Relaxed crystal structures

Cs2CoAuF6 (I4/mmm), relaxed in r2SCAN+U:
{"group": "I4/mmm", "cell": {"a": 5.976, "c": 9.768}, "sites": [["Cs", "4d", 0, 0.5, 0.25], ["Co", "2a", 0, 0, 0], ["Au", "2b", 0, 0, 0.5], ["F", "4e", 0, 0, 0.1979], ["F", "8h", 0.2487, 0.2487, 0]]}
